Relaxed surfaces of V (Im-3m)

Miller indices refer to the conventional cell with roughly a = 3.0 Å. A slab's termination, or an adsorbate's site, needn't be the most stable one. Unless it was free, the lattice is the bulk crystal's, which may come from another functional.

A (110) slab (V5), relaxed in r2SCAN:
5
Lattice="2.5827 0 0 -0.8609 2.435 0 0 0 22.9952" pbc="T T F"
V 0 0 7.419
V 0.861 1.218 9.398
V 0 0 11.498
V 0.861 1.218 13.597
V 0 0 15.576

A (110) slab with O added as an adsorbate (OV35), relaxed in r2SCAN with the first 21 atoms held:
36
Lattice="-4.3046 4.8701 0 -6.8873 -2.435 0 0 0 22.9952" pbc="T T F"
V -7.748 0 6.169
V -5.165 0 6.169
V -2.583 0 6.169
V 0 0 6.169
V -8.609 2.435 6.169
V -6.026 2.435 6.169
V -3.444 2.435 6.169
V -6.026 -1.218 8.148
V -3.444 -1.218 8.148
V -9.47 1.218 8.148
V -6.887 1.218 8.148
V -4.305 1.218 8.148
V -1.722 1.218 8.148
V -5.165 3.653 8.148
V -7.748 0 10.248
V -5.165 0 10.248
V -2.583 0 10.248
V 0 0 10.248
V -8.609 2.435 10.248
V -6.026 2.435 10.248
V -3.444 2.435 10.248
V -6.028 -1.212 12.339
V -6.89 1.212 12.342
V -5.188 3.659 12.326
V -3.462 -1.201 12.352
V -9.477 1.22 12.353
V -4.32 1.223 12.382
V -1.736 1.225 12.362
V -7.755 -0.001 14.296
V -8.585 2.456 14.284
V -3.45 2.451 14.328
V -5.256 -0.02 14.374
V -0.058 0.013 14.404
V -6.037 2.497 14.417
V -2.737 0.08 14.451
O -5.653 4.021 15.454

A (100) slab (V6), relaxed in r2SCAN:
6
Lattice="2.9823 0 0 0 2.9823 0 0 0 22.0157" pbc="T T F"
V 0 0 7.456
V 1.491 1.491 8.755
V 0 0 10.235
V 1.491 1.491 11.781
V 0 0 13.261
V 1.491 1.491 14.56

A (100) slab with O added as an adsorbate (OV30), relaxed in r2SCAN with the first 15 atoms held:
31
Lattice="2.9823 5.9646 0 -5.9646 2.9823 0 0 0 22.0157" pbc="T T F"
V 0 0 6.206
V -2.982 2.982 6.206
V 0 2.982 6.206
V -2.982 5.965 6.206
V 0 5.965 6.206
V -1.491 1.491 7.505
V -4.473 4.473 7.505
V -1.491 4.473 7.505
V 1.491 4.473 7.505
V -1.491 7.456 7.505
V 0 0 8.985
V -2.982 2.982 8.985
V 0 2.982 8.985
V -2.982 5.965 8.985
V 0 5.965 8.985
V -4.478 4.454 10.521
V -1.471 4.47 10.521
V 1.471 4.479 10.521
V -1.487 7.476 10.522
V -1.491 1.492 10.593
V -2.983 5.966 11.847
V -2.971 2.991 12.05
V 0.006 2.974 12.049
V -0.008 5.979 12.048
V 2.97 5.96 12.048
V -1.495 1.496 13.34
V 1.538 4.353 13.357
V -4.35 4.526 13.357
V -1.542 4.603 13.358
V -1.616 7.412 13.358
O -2.985 5.971 13.931
